Relaxed point defects in PbCaBi4Nb4O18 (Cm)

Each is one defect in a periodic cell, named by the atoms that it adds and removes. Nearby atoms may have rearranged, and its site needn't be the most stable one. Unless it was free, the lattice is the bulk crystal's, which may come from another functional.

O in place of one Pb atom (Bi16Ca4Nb16O73Pb3, charge -2), loosely relaxed in r2SCAN:
112
Lattice="-11.0685 0 -0.1305 -5.4998 0 11.0956 -2.7499 12.4864 5.5478" pbc="T T T"
O -9.935 2.274 0.898
O -7.133 1.562 1.306
O -1.605 1.774 1.492
O -5.034 -0.001 2.421
O -5.905 3.918 2.465
Nb -5.428 2.078 2.637
Nb -10.992 2.294 2.603
O -11.367 4.109 2.571
O -10.867 0.083 2.709
Ca -2.577 0.023 2.897
Bi -8.035 4.97 3.071
Bi -2.53 5.058 3.143
O -9.389 2.247 3.635
O -3.869 2.198 3.708
O -6.736 1.647 4.005
O -12.25 1.75 4.001
O -9.508 6.23 4.248
O -12.289 6.318 4.239
O -6.753 6.249 4.29
O -4.018 6.232 4.302
O -8.603 0.014 5.138
O -10.404 8.638 5.1
O -3.006 0.019 5.208
O -13.378 3.966 5.239
O -7.778 3.913 5.274
O -5.021 8.602 5.277
Nb -13.789 2.118 5.392
Nb -8.248 2.079 5.434
Nb -11.086 10.411 5.409
Nb -5.395 10.452 5.484
Pb -8.255 12.476 5.51
Bi -11.15 5.006 5.796
Bi -13.873 7.506 5.845
Bi -8.353 7.496 5.818
Bi -5.599 4.971 5.898
O -12.601 9.7 6.343
O -9.92 2.252 6.374
O -7.125 10.258 6.417
O -4.393 2.234 6.463
O -12.656 1.619 6.85
O -7.12 1.589 6.909
O -9.9 10.875 6.86
O -9.7 6.238 7.001
O -12.436 6.266 7.035
O -4.351 10.835 7.007
O -4.168 6.186 7.134
O -6.908 6.258 7.079
O -12.879 11.99 7.095
O -10.545 0.005 7.897
O -11.405 3.935 8.008
O -14.198 8.499 7.999
O -8.652 8.551 8.024
Nb -13.696 10.363 8.043
O -5.893 3.886 8.089
Nb -10.947 2.085 8.186
Nb -8.179 10.381 8.173
Nb -5.445 2.034 8.291
Ca -8.183 0.002 8.428
Ca -10.934 12.475 8.363
Bi -13.541 4.911 8.619
Bi -10.803 7.473 8.592
Bi -5.245 7.475 8.644
Bi -8.027 4.947 8.659
O -14.897 2.164 9.141
O -9.371 2.167 9.214
O -12.182 10.306 9.189
O -6.647 10.277 9.276
O -12.235 1.627 9.525
O -15.04 10.706 9.526
O -9.504 10.844 9.542
O -6.72 1.601 9.626
O -15.06 6.196 9.79
O -12.28 6.225 9.809
O -9.509 6.221 9.823
O -6.739 6.247 9.854
O -13.316 3.819 10.74
O -8.555 0.02 10.802
O -7.782 3.904 10.779
O -16.134 8.498 10.84
O -10.563 8.57 10.823
Nb -16.495 10.343 10.906
Nb -13.852 1.973 10.956
Nb -10.993 10.404 10.972
Pb -13.777 12.467 11.018
Nb -8.156 2.056 11.052
Pb -8.164 12.464 11.074
Bi -16.643 5.074 11.279
Bi -11.126 4.965 11.397
Bi -13.874 7.491 11.359
Bi -8.374 7.521 11.429
O -12.669 10.254 11.914
O -9.885 2.237 11.956
O -7.135 10.278 11.999
O -15.392 10.868 12.385
O -9.873 10.904 12.44
O -15.187 6.223 12.544
O -12.445 6.249 12.57
O -9.677 6.225 12.611
O -6.921 6.301 12.629
O -14.113 8.544 13.545
O -7.782 12.48 13.492
O -8.657 8.59 13.594
Nb -13.691 10.402 13.729
Nb -8.175 10.434 13.815
Ca -16.478 12.464 13.858
Bi -16.266 7.547 14.135
Bi -10.778 7.523 14.21
O -17.646 10.271 14.681
O -12.119 10.346 14.775
O -14.98 10.854 15.048
O -9.469 10.878 15.152
O -16.788 12.442 16.16

O in place of one Pb atom (Bi16Ca4Nb16O73Pb3, charge -4), loosely relaxed in r2SCAN:
112
Lattice="-11.0685 0 -0.1305 -5.4998 0 11.0956 -2.7499 12.4864 5.5478" pbc="T T T"
O -7.127 1.642 1.347
O -1.629 1.637 1.475
O -5.035 0.008 2.438
O -11.475 3.95 2.425
O -5.874 3.957 2.503
O -10.649 0.094 2.635
Nb -10.953 2.056 2.588
Nb -5.423 2.124 2.643
Ca -8.204 0.064 2.85
Ca -2.606 0.002 2.916
Bi -8.032 4.999 3.058
Bi -2.479 4.994 3.151
O -9.37 2.291 3.64
O -3.865 2.224 3.716
O -6.724 1.673 4.022
O -12.274 1.759 4.026
O -12.268 6.276 4.242
O -9.491 6.254 4.231
O -6.737 6.276 4.279
O -3.988 6.252 4.326
O -10.465 8.627 5.07
O -3.042 0.035 5.213
O -8.575 0.075 5.177
O -13.365 3.969 5.278
O -7.766 3.951 5.276
O -5.016 8.618 5.289
Nb -13.78 2.11 5.409
Nb -8.243 2.116 5.451
Nb -5.406 10.465 5.488
Pb -8.323 12.468 5.507
Nb -11.226 10.387 5.566
Bi -11.167 4.97 5.827
Bi -8.389 7.539 5.811
Bi -5.612 5.024 5.881
Bi -13.861 7.517 5.858
O -13.025 11.06 6.13
O -9.92 2.306 6.369
O -7.162 10.271 6.408
O -4.409 2.241 6.463
O -12.676 1.613 6.874
O -7.116 1.633 6.931
O -9.906 10.99 6.858
O -12.46 6.251 7.048
O -9.738 6.275 6.983
O -12.009 9.148 6.984
O -4.435 10.872 7.029
O -4.175 6.24 7.115
O -6.939 6.28 7.074
O -10.554 0.031 7.933
O -14.323 8.62 7.929
Nb -13.566 10.407 7.874
O -5.016 0.009 7.968
O -11.417 3.941 7.989
O -8.739 8.602 7.973
O -5.87 3.916 8.121
Nb -10.934 2.076 8.179
Nb -8.199 10.426 8.169
Nb -5.434 2.064 8.297
Bi -10.875 7.531 8.485
Bi -13.564 4.886 8.662
Bi -8.02 4.953 8.709
Bi -5.26 7.505 8.665
O -14.88 2.204 9.135
O -9.361 2.208 9.203
O -12.199 10.445 9.248
O -6.675 10.266 9.277
O -12.215 1.686 9.537
O -15.038 10.815 9.502
O -9.517 10.869 9.549
O -6.712 1.596 9.622
O -15.041 6.234 9.761
O -12.311 6.236 9.819
O -9.494 6.188 9.869
O -6.746 6.242 9.888
O -8.601 0.021 10.738
O -13.982 0.059 10.661
O -13.311 3.873 10.733
O -7.737 3.869 10.811
O -16.111 8.533 10.801
O -10.566 8.59 10.867
Nb -16.455 10.385 10.87
Pb -13.755 12.421 10.897
Nb -13.839 1.99 10.965
Nb -11.004 10.402 10.971
Nb -8.159 2.01 11.054
Pb -8.182 12.474 11.105
Bi -13.892 7.478 11.344
Bi -16.661 4.969 11.39
Bi -11.118 5.01 11.352
Bi -8.367 7.473 11.386
O -9.877 2.246 11.967
O -15.434 2.323 11.955
O -12.66 10.286 11.953
O -7.089 10.31 12.031
O -15.385 10.902 12.381
O -9.856 10.925 12.435
O -15.183 6.207 12.553
O -9.684 6.236 12.616
O -12.44 6.271 12.57
O -6.947 6.256 12.636
O -14.162 8.567 13.552
O -8.631 8.596 13.623
Nb -13.732 10.424 13.754
Nb -8.163 10.437 13.821
Ca -16.481 12.454 13.909
Ca -10.932 12.482 13.949
Bi -10.734 7.54 14.213
Bi -16.273 7.589 14.17
O -17.674 10.273 14.761
O -12.153 10.332 14.78
O -15.017 10.862 15.083
O -9.5 10.878 15.131

O in place of one Pb atom (Bi16Ca4Nb16O73Pb3, charge -3, atomic moments summing to 0.9 μB), loosely relaxed in r2SCAN:
112
Lattice="-11.0685 0 -0.1305 -5.4998 0 11.0956 -2.7499 12.4864 5.5478" pbc="T T T"
Pb -5.532 0.007 -0.035
O -7.128 1.63 1.335
O -1.632 1.649 1.471
O -5.038 0.01 2.442
O -11.47 3.945 2.437
O -10.64 0.07 2.537
O -5.877 3.957 2.488
Nb -10.961 2.058 2.577
Nb -5.427 2.122 2.642
Ca -8.207 0.063 2.843
Ca -2.621 0.019 2.913
Bi -8.035 5 3.063
Bi -2.48 4.998 3.156
O -9.384 2.254 3.643
O -3.867 2.223 3.712
O -12.273 1.725 4.011
O -6.731 1.677 4.016
O -12.273 6.289 4.25
O -9.494 6.254 4.238
O -6.738 6.272 4.285
O -3.984 6.253 4.328
O -10.423 8.655 5.063
O -3.049 0.033 5.217
O -8.569 0.06 5.177
O -7.772 3.946 5.275
O -13.354 3.962 5.254
O -5.021 8.619 5.288
Nb -13.781 2.111 5.401
Nb -8.245 2.113 5.45
Nb -11.126 10.418 5.489
Nb -5.405 10.466 5.495
Bi -11.162 4.981 5.823
Bi -13.87 7.501 5.847
Bi -8.372 7.522 5.819
Bi -5.608 5.01 5.895
O -13.03 10.825 6.099
O -9.922 2.293 6.373
O -7.158 10.273 6.415
O -4.402 2.248 6.463
O -12.668 1.613 6.861
O -7.118 1.631 6.927
O -12.077 9.203 6.915
O -9.896 10.98 6.854
O -12.466 6.248 7.042
O -9.731 6.267 6.995
O -4.438 10.88 7.037
O -4.176 6.237 7.126
O -6.938 6.266 7.081
O -10.553 0.027 7.925
O -5.027 0.015 7.962
O -11.42 3.939 7.994
O -14.325 8.619 7.999
O -8.721 8.595 7.993
Nb -13.638 10.418 7.983
O -5.877 3.916 8.112
Nb -10.941 2.085 8.183
Nb -8.189 10.419 8.175
Nb -5.434 2.061 8.295
Ca -8.179 0.001 8.405
Bi -10.831 7.502 8.544
Bi -13.566 4.908 8.647
Bi -8.012 4.952 8.694
Bi -5.261 7.503 8.68
O -14.879 2.201 9.133
O -9.369 2.202 9.209
O -6.664 10.272 9.278
O -12.224 10.433 9.266
O -12.228 1.662 9.532
O -15.035 10.839 9.507
O -9.525 10.868 9.541
O -6.713 1.609 9.625
O -15.043 6.231 9.778
O -12.289 6.244 9.806
O -9.506 6.226 9.832
O -6.756 6.242 9.902
O -14.038 0.04 10.674
O -8.591 0.022 10.742
O -13.3 3.872 10.735
O -7.753 3.886 10.82
O -16.1 8.55 10.8
O -10.57 8.589 10.818
Nb -16.478 10.397 10.892
Pb -13.75 12.451 10.938
Nb -13.838 2.003 10.963
Nb -10.995 10.408 10.98
Nb -8.158 2.027 11.051
Pb -8.191 12.483 11.096
Bi -16.66 4.976 11.386
Bi -11.125 5.003 11.372
Bi -13.891 7.491 11.352
Bi -8.355 7.485 11.406
O -9.884 2.237 11.963
O -15.43 2.339 11.951
O -12.653 10.279 11.963
O -7.104 10.305 12.019
O -15.39 10.913 12.385
O -9.855 10.91 12.443
O -15.187 6.218 12.56
O -9.678 6.238 12.608
O -12.445 6.269 12.57
O -6.929 6.272 12.65
O -14.168 8.58 13.546
O -8.625 8.597 13.627
Nb -13.723 10.43 13.752
Nb -8.164 10.439 13.827
Ca -16.49 12.477 13.901
Bi -10.738 7.54 14.223
Bi -16.274 7.572 14.15
O -17.643 10.289 14.713
O -12.158 10.336 14.79
O -15.019 10.888 15.09
O -9.493 10.88 15.139

Ca in place of one O atom (Bi16Ca5Nb16O71Pb4, charge +2), loosely relaxed in r2SCAN:
112
Lattice="-11.0685 0 -0.1305 -5.4998 0 11.0956 -2.7499 12.4864 5.5478" pbc="T T T"
O -9.794 2.059 0.94
O -4.273 2.211 1.013
O -7.018 1.423 1.232
O -1.539 1.785 1.368
Ca -8.255 3.007 2.284
O -6.032 3.859 2.428
Nb -11.131 1.841 2.49
Nb -5.439 2.03 2.544
O -10.453 0.059 2.673
Bi -2.645 5.091 3.039
Bi -8.055 5.635 3.15
O -10.231 3.249 3.349
O -7.131 1.69 3.848
O -12.406 1.551 3.944
O -4.023 2.118 3.865
O -12.323 6.261 4.161
O -3.981 6.259 4.294
O -9.618 6.46 4.32
O -6.727 6.613 4.441
O -10.784 8.544 5.249
O -13.31 3.948 5.277
O -7.823 3.94 5.282
O -4.897 8.609 5.303
Nb -2.711 2.145 5.442
Nb -11.022 10.397 5.402
Nb -8.171 2.095 5.519
Nb -5.431 10.421 5.54
Pb -8.214 12.459 5.479
Pb -5.408 0.019 5.567
Bi -11.111 4.979 5.748
Bi -13.841 7.48 5.725
Bi -5.657 5.086 5.901
Bi -8.427 7.655 5.984
O -9.938 2.218 6.261
O -12.67 10.38 6.442
O -7.097 10.175 6.487
O -4.327 2.199 6.573
O -12.611 1.559 6.813
O -9.819 10.776 6.847
O -7.116 1.632 6.976
O -12.446 6.256 6.985
O -4.277 10.889 7.017
O -9.704 6.241 7.076
O -4.112 6.228 7.098
O -6.939 6.371 7.108
Nb -11.01 2.084 8.03
O -11.399 3.925 7.951
O -5.907 4.004 8.043
O -7.854 12.423 8.043
O -14.1 8.481 8.071
Nb -5.441 2.18 8.206
O -8.655 8.511 8.154
Nb -13.721 10.294 8.186
Nb -8.163 10.351 8.257
Ca -10.849 12.239 8.367
Bi -13.579 5.033 8.454
Ca -5.506 12.447 8.457
Bi -8.118 5.04 8.598
Bi -10.839 7.495 8.648
Bi -5.286 7.548 8.658
O -9.437 2.112 9.238
O -14.974 2.302 9.222
O -12.113 10.246 9.22
O -6.569 10.253 9.248
O -12.235 1.579 9.476
O -15.014 10.782 9.538
O -6.696 1.603 9.618
O -9.456 10.788 9.628
O -15.11 6.198 9.756
O -12.34 6.225 9.795
O -6.744 6.287 9.843
O -9.532 6.236 9.864
Nb -13.721 1.99 10.716
O -16.13 8.508 10.743
O -11.347 12.482 10.738
Nb -8.245 2.169 10.846
O -7.817 3.983 10.757
O -5.826 12.395 10.841
O -10.508 8.543 10.894
Nb -16.529 10.367 10.947
Pb -5.468 0.016 11.028
Nb -10.988 10.375 11.03
Pb -13.757 12.446 11.025
O -13.296 3.823 11.097
Bi -16.606 5.11 11.141
Bi -13.914 7.599 11.33
Bi -11.203 5.009 11.429
Bi -8.372 7.5 11.408
O -12.665 10.161 11.955
O -7.178 10.245 11.979
O -15.39 10.758 12.42
O -15.203 6.272 12.537
O -9.875 10.875 12.499
O -6.852 6.221 12.648
O -12.336 6.5 12.561
O -9.598 6.19 12.695
O -13.306 12.395 13.477
O -14.132 8.492 13.563
O -8.569 8.543 13.643
O -7.784 12.476 13.573
Ca -16.456 12.426 13.746
Nb -13.666 10.353 13.757
Nb -8.158 10.421 13.783
Ca -10.951 12.454 13.983
Bi -16.443 7.62 14.105
Bi -10.678 7.71 14.21
O -17.648 10.274 14.679
O -12.095 10.255 14.824
O -14.978 10.756 15.12
O -9.437 10.842 15.178
O -16.86 12.431 16.105
O -11.242 12.445 16.379

Ca in place of one O atom (Bi16Ca5Nb16O71Pb4, charge +4), loosely relaxed in r2SCAN:
112
Lattice="-11.0685 0 -0.1305 -5.4998 0 11.0956 -2.7499 12.4864 5.5478" pbc="T T T"
O -9.878 2.078 0.944
O -7.126 1.397 1.243
O -1.54 1.574 1.391
O -6.013 3.791 2.43
Nb -11.185 2.194 2.538
Ca -8.208 2.956 2.469
Nb -5.362 1.99 2.623
O -11.149 4.002 2.705
Bi -2.589 5.035 3.022
Bi -8.143 5.685 3.063
O -9.637 1.508 3.51
O -3.889 2.147 3.755
O -12.357 1.532 3.93
O -6.854 1.567 3.885
O -12.382 6.286 4.177
O -4.022 6.182 4.311
O -9.669 6.497 4.322
O -6.772 6.555 4.428
O -8.179 3.743 4.766
O -13.277 3.881 5.246
O -10.973 8.551 5.332
O -4.927 8.57 5.265
Nb -8.271 1.969 5.418
Nb -13.741 2.085 5.388
Nb -11.014 10.408 5.433
Nb -5.442 10.364 5.499
Pb -8.203 12.419 5.499
Bi -13.817 7.411 5.642
Bi -11.095 4.968 5.757
Bi -5.586 5.096 5.852
Bi -8.384 7.594 5.997
O -9.954 2.174 6.348
O -4.367 2.221 6.468
O -7.076 10.139 6.493
O -12.6 10.645 6.622
O -9.769 10.766 6.847
O -12.628 1.546 6.851
O -7.105 1.785 6.884
O -12.454 6.209 6.953
O -4.221 10.8 6.982
O -9.663 6.159 7.079
O -4.115 6.178 7.051
O -6.938 6.3 7.099
O -11.392 3.888 7.937
O -7.793 12.424 7.975
Nb -10.948 2.07 8.116
O -5.82 3.997 8.098
Nb -5.436 2.171 8.19
O -14.01 8.343 8.179
O -8.609 8.47 8.173
Nb -13.776 10.144 8.17
Nb -8.162 10.313 8.253
Bi -13.592 5.005 8.444
Ca -10.855 12.238 8.368
Ca -5.457 12.398 8.431
Bi -8.079 4.993 8.631
Bi -10.826 7.422 8.636
Bi -5.315 7.49 8.678
O -9.372 2.134 9.227
O -14.943 2.223 9.173
O -6.572 10.276 9.261
O -12.226 10.467 9.263
O -12.251 1.66 9.521
O -14.996 10.882 9.462
O -6.726 1.628 9.57
O -9.478 10.763 9.599
O -15.089 6.18 9.744
O -12.332 6.174 9.775
O -9.52 6.17 9.867
O -6.752 6.27 9.88
O -16.064 8.554 10.646
Nb -13.75 1.992 10.795
O -10.596 8.492 10.791
O -5.806 12.414 10.833
Nb -8.228 2.097 10.935
O -7.766 3.894 10.879
Nb -16.522 10.384 10.933
O -11.232 12.43 10.873
Nb -10.991 10.317 11.022
Pb -13.713 12.415 11.036
Pb -8.199 12.462 11.128
O -13.382 3.812 11.174
Bi -16.566 5.095 11.229
Bi -13.88 7.588 11.245
Bi -8.359 7.449 11.398
Bi -11.193 4.977 11.45
O -9.866 2.173 11.973
O -12.652 10.165 11.987
O -7.109 10.2 12.025
O -15.358 10.762 12.403
O -15.239 6.382 12.493
O -12.319 6.503 12.52
O -9.846 10.75 12.487
O -6.872 6.26 12.645
O -9.609 6.163 12.679
O -13.336 12.424 13.512
O -14.098 8.465 13.597
O -7.826 12.476 13.551
O -8.55 8.493 13.711
Nb -13.688 10.308 13.76
Nb -8.167 10.366 13.79
Ca -16.476 12.393 13.787
Ca -10.936 12.428 13.927
Bi -16.498 7.646 14.118
Bi -10.692 7.64 14.178
O -17.689 10.303 14.737
O -12.107 10.269 14.825
O -15.014 10.699 15.135
O -9.451 10.839 15.162
O -16.864 12.444 16.1
O -11.233 12.429 16.362
Pb -8.235 12.476 16.533

Ca in place of one O atom (Bi16Ca5Nb16O71Pb4, charge +3, atomic moments summing to 0.9 μB), loosely relaxed in r2SCAN:
112
Lattice="-11.0685 0 -0.1305 -5.4998 0 11.0956 -2.7499 12.4864 5.5478" pbc="T T T"
O -4.305 2.155 0.947
O -9.851 2.012 1.018
O -7.063 1.402 1.271
O -1.515 1.563 1.397
O -5.999 3.803 2.447
Nb -11.178 2.196 2.524
Ca -8.193 2.932 2.456
Nb -5.368 1.995 2.596
O -11.199 4.016 2.65
Bi -2.586 5.043 3.007
Bi -8.141 5.669 3.054
O -9.619 1.556 3.599
O -3.907 2.109 3.799
O -12.332 1.501 3.94
O -6.834 1.552 3.914
O -12.386 6.294 4.169
O -4.027 6.19 4.301
O -9.668 6.484 4.307
O -6.773 6.557 4.41
O -8.141 3.768 4.78
O -13.274 3.888 5.227
Nb -13.734 2.089 5.344
O -10.932 8.55 5.323
O -4.924 8.567 5.251
Nb -8.269 1.978 5.384
Nb -11.014 10.414 5.438
Nb -5.449 10.37 5.501
Pb -8.213 12.45 5.496
Bi -13.836 7.42 5.622
Bi -11.108 4.979 5.756
Bi -5.606 5.108 5.842
Bi -8.408 7.61 5.99
O -9.885 2.187 6.414
O -4.288 2.203 6.545
O -7.083 10.111 6.484
O -12.611 10.62 6.606
O -12.592 1.528 6.833
O -7.075 1.748 6.864
O -12.472 6.216 6.94
O -9.78 10.773 6.856
O -4.126 6.188 7.04
O -4.229 10.783 6.987
O -9.683 6.17 7.071
O -6.954 6.309 7.086
O -11.419 3.904 7.925
O -7.783 12.391 7.989
Nb -10.989 2.079 8.09
O -5.846 4.006 8.088
Nb -5.465 2.174 8.162
O -14.013 8.342 8.19
O -8.639 8.478 8.153
Nb -13.776 10.142 8.168
Nb -8.152 10.325 8.253
Bi -13.607 5.017 8.426
Ca -10.842 12.255 8.379
Ca -5.448 12.421 8.415
Bi -8.083 4.999 8.627
Bi -10.829 7.436 8.639
Bi -5.321 7.505 8.682
O -12.216 10.471 9.247
O -9.416 2.125 9.276
O -15.011 2.226 9.251
O -6.56 10.237 9.254
O -12.262 1.661 9.536
O -14.983 10.889 9.462
O -6.737 1.585 9.571
O -9.464 10.762 9.607
O -15.096 6.185 9.735
O -12.341 6.167 9.77
O -9.53 6.174 9.863
O -6.761 6.281 9.87
O -16.052 8.556 10.639
Nb -13.754 2 10.771
O -10.597 8.496 10.777
O -5.802 12.393 10.825
Nb -8.218 2.102 10.88
O -7.752 3.906 10.86
Nb -16.527 10.393 10.937
O -11.224 12.407 10.887
Pb -5.485 0.018 10.979
Nb -10.996 10.327 11.027
Pb -13.714 12.435 11.03
Pb -8.207 12.48 11.119
O -13.403 3.816 11.219
Bi -16.58 5.092 11.228
Bi -13.896 7.592 11.242
Bi -11.204 4.983 11.446
Bi -8.371 7.463 11.395
O -12.655 10.149 11.983
O -7.108 10.183 12.022
O -15.366 10.762 12.409
O -15.245 6.378 12.49
O -12.326 6.504 12.519
O -9.845 10.737 12.493
O -6.881 6.267 12.631
O -9.617 6.17 12.667
O -13.337 12.404 13.527
O -14.124 8.471 13.589
O -7.816 12.454 13.56
O -8.55 8.492 13.707
Nb -13.688 10.32 13.763
Nb -8.163 10.374 13.796
Ca -16.48 12.411 13.78
Ca -10.945 12.435 13.911
Bi -16.483 7.66 14.116
Bi -10.697 7.658 14.175
O -17.676 10.294 14.736
O -12.1 10.241 14.813
O -15.002 10.7 15.143
O -9.446 10.829 15.165
O -16.844 12.439 16.116
O -11.236 12.401 16.366

Ca in place of one O atom (Bi16Ca5Nb16O71Pb4, charge -1, atomic moments summing to 2.7 μB), loosely relaxed in r2SCAN:
112
Lattice="-11.0685 0 -0.1305 -5.4998 0 11.0956 -2.7499 12.4864 5.5478" pbc="T T T"
Pb -5.411 0.036 -0.014
O -7.099 1.552 1.326
O -1.53 1.588 1.401
O -5.057 0.015 2.421
Nb -10.97 2.082 2.539
O -11.354 3.943 2.517
O -5.927 3.913 2.458
Nb -5.467 2.074 2.633
Bi -8.181 5.032 2.939
Bi -2.331 5.077 3.175
O -9.421 2.076 3.7
O -3.909 2.188 3.792
O -12.272 1.595 3.951
O -6.731 1.632 4.065
O -6.802 6.241 4.237
O -9.473 6.315 4.181
O -4.117 6.15 4.265
O -12.246 6.449 4.352
O -13.22 3.925 5.194
Nb -10.904 10.629 5.237
O -2.987 0.01 5.297
Nb -13.756 2.102 5.299
O -7.864 3.937 5.272
O -5.211 8.491 5.343
Pb -11.034 0.019 5.401
Nb -8.235 2.099 5.393
Nb -5.472 10.405 5.411
Pb -13.808 12.463 5.448
Pb -5.422 0.006 5.531
Bi -8.284 7.444 5.689
Bi -5.769 4.864 5.818
Bi -3.336 7.432 5.8
Bi -11.17 4.9 5.881
Ca -11.671 7.997 6.331
O -9.862 2.295 6.444
O -12.536 10.121 6.426
O -7.083 10.271 6.506
O -4.285 2.275 6.555
O -12.573 1.63 6.833
O -9.951 6.566 6.836
O -7.083 1.587 6.895
O -9.823 10.686 6.853
O -4.274 10.825 6.921
O -12.654 6.133 6.975
O -7.083 6.165 6.983
O -4.373 6.133 7.098
O -10.539 0.05 7.937
O -13.296 12.42 7.923
O -5.017 0.032 8.028
O -11.378 3.972 8.004
O -14.208 8.502 7.981
Nb -10.949 2.066 8.128
O -5.99 3.902 8.052
Nb -13.686 10.341 8.078
Ca -13.717 0.056 8.187
Nb -5.421 2.061 8.21
Nb -8.178 10.333 8.188
O -8.543 8.501 8.293
Ca -10.937 12.48 8.345
Ca -8.159 0.008 8.39
Ca -5.407 12.445 8.402
Bi -13.51 4.968 8.599
Bi -7.974 4.888 8.685
Bi -5.286 7.514 8.711
Bi -10.647 7.577 9.033
O -14.952 2.265 9.237
O -9.388 2.16 9.292
O -12.128 10.205 9.253
O -6.595 10.379 9.307
O -14.977 10.836 9.527
O -6.7 1.586 9.635
O -12.249 1.695 9.56
O -9.466 10.887 9.576
O -15.017 6.252 9.734
O -6.671 6.184 9.835
O -12.239 6.233 9.885
O -9.41 6.178 9.952
O -14.116 0.053 10.629
O -16.078 8.53 10.724
O -11.313 12.453 10.741
O -7.727 3.909 10.796
Nb -13.724 2.132 10.902
O -13.265 3.96 10.916
Nb -16.478 10.383 10.86
Nb -10.953 10.473 10.95
Nb -8.194 2.094 10.981
O -10.432 8.559 10.959
Bi -16.531 4.969 11.312
Bi -13.882 7.487 11.333
Bi -11.08 4.891 11.46
Bi -8.212 7.465 11.514
O -15.373 2.246 11.981
O -9.815 2.257 12.045
O -12.56 10.217 11.976
O -7.06 10.248 12.054
O -15.325 10.874 12.382
O -15.031 6.097 12.456
O -9.794 10.905 12.481
O -9.618 6.183 12.647
O -6.845 6.169 12.592
O -12.352 6.283 12.615
O -8.593 8.506 13.646
O -14.093 8.555 13.592
Nb -13.658 10.436 13.629
Nb -8.183 10.356 13.727
Bi -10.873 7.426 14.027
Bi -16.236 7.922 14.328
O -17.658 10.348 14.697
O -12.108 10.385 14.803
O -14.917 10.865 15.059
O -9.43 10.793 15.198
O -11.267 12.476 16.35

Ca in place of one Nb atom (Bi16Ca5Nb15O72Pb4, charge -3), loosely relaxed in r2SCAN:
112
Lattice="-11.0685 0 -0.1305 -5.4998 0 11.0956 -2.7499 12.4864 5.5478" pbc="T T T"
Pb -10.986 0.01 -0.086
Pb -5.487 0.034 -0.043
O -7.121 1.611 1.281
O -1.634 1.583 1.403
O -11.438 3.947 2.406
O -5.844 3.957 2.516
Nb -10.962 2.117 2.564
Nb -5.411 2.107 2.635
Ca -8.188 0.07 2.833
Ca -2.648 0.006 2.905
Bi -2.502 5.001 3.126
Bi -8.001 4.95 3.245
O -9.369 2.222 3.473
O -3.81 2.175 3.666
O -6.622 1.548 3.941
O -12.241 1.638 3.973
O -12.254 6.23 4.227
O -9.53 6.246 4.271
O -3.94 6.277 4.285
O -6.686 6.379 4.268
O -13.302 3.915 5.213
O -7.725 4.263 5.316
O -10.528 8.548 5.308
O -4.988 8.57 5.316
Nb -13.77 2.09 5.38
Pb -10.97 0.075 5.519
Ca -8.227 2.14 5.452
Nb -11.004 10.385 5.455
Nb -5.476 10.394 5.498
Pb -5.513 0.029 5.595
Bi -11.102 5.003 5.826
Bi -5.694 5.01 5.849
Bi -13.903 7.5 5.781
Bi -8.38 7.518 5.876
O -4.392 2.25 6.432
O -10.236 2.277 6.388
O -12.691 10.205 6.371
O -7.158 10.182 6.407
O -12.731 1.608 6.899
O -9.875 10.883 6.92
O -12.444 6.27 6.999
O -4.365 10.874 6.968
O -6.931 1.397 7.102
O -9.651 6.215 7.069
O -4.121 6.245 7.132
O -6.868 6.349 7.129
O -13.323 12.449 7.918
O -7.732 12.449 7.915
O -14.198 8.558 7.964
O -8.634 8.561 8.046
Nb -10.931 2.165 8.144
O -5.863 3.948 8.096
Nb -5.489 2.1 8.203
O -11.41 3.997 8.152
Nb -13.704 10.388 8.173
Nb -8.172 10.415 8.225
Ca -13.698 0.013 8.376
Bi -13.573 5.034 8.552
Bi -8.038 5.045 8.622
Bi -5.248 7.521 8.656
Bi -10.784 7.555 8.659
O -14.896 2.087 9.147
O -9.317 2.161 9.171
O -12.137 10.164 9.183
O -6.586 10.297 9.257
O -15.002 10.835 9.532
O -12.272 1.623 9.553
O -9.453 10.821 9.589
O -6.658 1.666 9.718
O -15.049 6.244 9.777
O -9.505 6.232 9.837
O -12.298 6.302 9.803
O -6.737 6.279 9.88
O -11.374 12.309 10.682
O -13.364 3.952 10.805
O -10.508 8.539 10.76
O -16.073 8.583 10.762
O -5.785 12.483 10.78
Nb -13.762 2.121 10.885
O -7.811 3.94 10.872
Nb -16.521 10.407 10.944
Nb -8.207 2.109 11.005
Nb -11.009 10.403 11.027
Bi -16.64 5.026 11.317
Bi -11.139 5.035 11.397
Bi -13.877 7.504 11.391
Bi -8.345 7.521 11.429
O -15.48 2.192 11.841
O -9.926 2.22 11.9
O -12.671 10.146 11.967
O -7.128 10.207 12.001
O -15.403 10.876 12.425
O -15.242 6.253 12.537
O -9.856 10.813 12.491
O -9.654 6.222 12.604
O -12.399 6.326 12.588
O -6.901 6.281 12.658
O -13.319 12.446 13.517
O -14.185 8.545 13.577
O -8.564 8.531 13.6
O -7.68 12.384 13.6
Nb -13.705 10.389 13.746
Nb -8.121 10.388 13.822
Ca -10.931 12.458 13.977
Bi -16.304 7.5 14.13
Bi -10.738 7.549 14.162
O -17.632 10.191 14.75
O -12.118 10.261 14.774
O -14.996 10.797 15.125
O -9.454 10.806 15.162
O -16.842 12.422 16.265
O -11.309 12.457 16.285
